Relaxed structures: Fm-3m Pt(111) on R-3m Bi3Se4(0001)

9 cells of Pt(111) on 4 of Bi3Se4(0001), with [01-1] along [1-210]; the film is strained by +3.7% and +3.7% in the plane and −4.2% along its normal. The learned potential PET-MAD placed the film on the substrate, for up to three pairs of terminations. DFT then relaxed up to 6 Å on each side of the interface, with the rest of the substrate held and the rest of the film rigid, and the same atoms of each slab alone.

The interface (Bi12Pt54Se16), relaxed in r2SCAN+rVV10:
82
Lattice="8.6541 0 0 -4.327 7.4947 0 0 0 38.4" pbc="T T F"
Se 4.325 0.002 7.5
Se 8.652 0.002 7.5
Se 2.162 3.749 7.5
Se 6.489 3.749 7.5
Bi 0.001 2.499 8.894
Bi 4.328 2.499 8.894
Bi -2.163 6.246 8.894
Bi 2.164 6.246 8.894
Se 2.163 1.25 10.878
Se 6.49 1.25 10.878
Se -0.001 4.997 10.878
Se 4.326 4.997 10.878
Bi 0 0 12.509
Bi 4.327 0 12.509
Bi -2.163 3.747 12.509
Bi 2.164 3.747 12.509
Se 0.037 2.536 14.032
Se 4.286 2.524 14.043
Se 2.151 6.198 14.036
Se -2.166 6.251 14.018
Bi 6.465 1.234 15.753
Se 4.671 0.181 17.484
Se 8.311 0.318 17.548
Se 6.572 3.303 17.53
Bi -2.384 6.135 17.745
Bi 2.143 1.916 17.78
Bi 0.55 4.635 17.77
Se 3.615 4.591 18.422
Pt 5.052 0.419 19.898
Pt 7.911 0.455 19.964
Pt 3.634 2.758 20.035
Pt 0.7 2.907 20.011
Pt 6.503 2.89 19.951
Pt -0.752 5.426 20.039
Pt 2.036 5.509 20.02
Pt 2.167 0.378 20.05
Pt 5.149 5.471 20.13
Pt 6.478 1.25 22.18
Pt 0.702 1.268 22.242
Pt 3.639 1.252 22.239
Pt -0.723 3.729 22.237
Pt 2.179 3.759 22.25
Pt 0.736 6.266 22.234
Pt 3.586 6.267 22.248
Pt 5.058 3.727 22.256
Pt -2.152 6.251 22.284
Pt -0.736 2.078 24.405
Pt 2.167 2.075 24.406
Pt 5.056 2.072 24.419
Pt -2.15 4.583 24.433
Pt 0.721 4.587 24.405
Pt 3.613 4.589 24.415
Pt -3.607 7.088 24.424
Pt -0.712 7.08 24.416
Pt 2.158 7.095 24.41
Pt 2.153 0.422 26.566
Pt 5.038 0.422 26.566
Pt 7.922 0.422 26.566
Pt 0.711 2.921 26.566
Pt 3.595 2.921 26.566
Pt 6.48 2.921 26.566
Pt -0.732 5.419 26.566
Pt 2.153 5.419 26.566
Pt 5.038 5.419 26.566
Pt 0.71 1.257 28.717
Pt 3.594 1.257 28.717
Pt 6.479 1.257 28.717
Pt -0.733 3.755 28.717
Pt 2.152 3.755 28.717
Pt 5.037 3.755 28.717
Pt -2.175 6.254 28.717
Pt 0.71 6.254 28.717
Pt 3.594 6.254 28.717
Pt -0.734 2.094 30.903
Pt 2.15 2.094 30.903
Pt 5.035 2.094 30.903
Pt -2.177 4.592 30.903
Pt 0.708 4.592 30.903
Pt 3.593 4.592 30.903
Pt -3.619 7.09 30.903
Pt -0.734 7.09 30.903
Pt 2.15 7.09 30.903

The strained slab of Fm-3m Pt(111) alone (Pt54), relaxed in r2SCAN+rVV10:
54
Lattice="8.6541 0 0 -4.327 7.4947 0 0 0 24" pbc="T T F"
Pt 2.164 0.419 6.611
Pt 5.049 0.419 6.611
Pt 7.933 0.419 6.611
Pt 0.721 2.917 6.611
Pt 3.606 2.917 6.611
Pt 6.491 2.917 6.611
Pt -0.721 5.415 6.611
Pt 2.164 5.415 6.611
Pt 5.049 5.415 6.611
Pt 0.733 1.242 8.803
Pt 3.618 1.242 8.803
Pt 6.503 1.242 8.803
Pt -0.709 3.74 8.803
Pt 2.176 3.74 8.803
Pt 5.06 3.74 8.803
Pt -2.151 6.239 8.803
Pt 0.733 6.239 8.803
Pt 3.618 6.239 8.803
Pt -0.709 2.074 10.936
Pt 2.175 2.074 10.936
Pt 5.06 2.074 10.936
Pt -2.152 4.572 10.936
Pt 0.733 4.572 10.936
Pt 3.618 4.572 10.936
Pt -3.594 7.07 10.936
Pt -0.709 7.07 10.936
Pt 2.175 7.07 10.936
Pt 2.163 0.415 13.078
Pt 5.048 0.415 13.078
Pt 7.933 0.415 13.078
Pt 0.721 2.913 13.078
Pt 3.606 2.913 13.078
Pt 6.491 2.913 13.078
Pt -0.721 5.411 13.078
Pt 2.163 5.411 13.078
Pt 5.048 5.411 13.078
Pt 0.72 1.25 15.229
Pt 3.605 1.25 15.229
Pt 6.49 1.25 15.229
Pt -0.722 3.748 15.229
Pt 2.163 3.748 15.229
Pt 5.047 3.748 15.229
Pt -2.164 6.246 15.229
Pt 0.72 6.246 15.229
Pt 3.605 6.246 15.229
Pt -0.724 2.087 17.415
Pt 2.161 2.087 17.415
Pt 5.046 2.087 17.415
Pt -2.166 4.585 17.415
Pt 0.719 4.585 17.415
Pt 3.603 4.585 17.415
Pt -3.608 7.083 17.415
Pt -0.724 7.083 17.415
Pt 2.161 7.083 17.415
